Relaxed crystal structures

Mo2Pd3 (I4/mmm), relaxed in r2SCAN:
{"group": "I4/mmm", "cell": {"a": 2.733, "c": 20.028}, "sites": [["Mo", "4e", 0, 0, 0.3987], ["Pd", "2a", 0, 0, 0], ["Pd", "4e", 0, 0, 0.1978]]}

Mo2Pd3 (C2/m), relaxed in r2SCAN:
{"group": "C2/m", "cell": {"a": 9.252, "b": 2.689, "c": 6.831, "beta": 118.36}, "sites": [["Pd", "2a", 0, 0, 0], ["Mo", "4i", 0.1992, 0, 0.7989], ["Pd", "4i", 0.401, 0, 0.6018]]}

HfPd7P2 (I4/mmm), relaxed in r2SCAN:
{"group": "I4/mmm", "cell": {"a": 4.001, "c": 19.327}, "sites": [["Hf", "2a", 0, 0, 0], ["Pd", "2b", 0, 0, 0.5], ["Pd", "4d", 0, 0.5, 0.25], ["Pd", "8g", 0, 0.5, 0.1035], ["P", "4e", 0, 0, 0.3242]]}

Pd7SnSb2 (P21/m), relaxed in r2SCAN:
{"group": "P2_1/m", "cell": {"a": 5.797, "b": 22.327, "c": 7.832, "beta": 89.14}, "sites": [["Pd", "2e", -0.0185, 0.25, 0.6991], ["Pd", "4f", -0.0243, 0.0537, 0.6979], ["Pd", "4f", 0.0522, 0.6427, 0.7254], ["Pd", "2e", 0.4897, 0.25, 0.7164], ["Pd", "4f", 0.4761, 0.0645, 0.7742], ["Pd", "4f", 0.5453, 0.6379, 0.7767], ["Pd", "2e", -0.0262, 0.25, 0.0767], ["Pd", "4f", 0.1432, 0.0547, 0.0393], ["Pd", "4f", 0.2376, 0.6553, 0.0859], ["Pd", "2e", 0.7029, 0.25, 0.3833], ["Pd", "4f", 0.6777, 0.0393, 0.4128], ["Pd", "4f", 0.7538, 0.6532, 0.4323], ["Pd", "2e", 0.492, 0.25, 0.0688], ["Sb", "4f", 0.6935, 0.0506, 0.0726], ["Sn", "4f", 0.7653, 0.6657, 0.0865], ["Sn", "2e", 0.2204, 0.25, 0.3614], ["Sb", "4f", 0.2105, 0.0516, 0.3884], ["Sb", "4f", 0.2792, 0.6508, 0.4246]]}
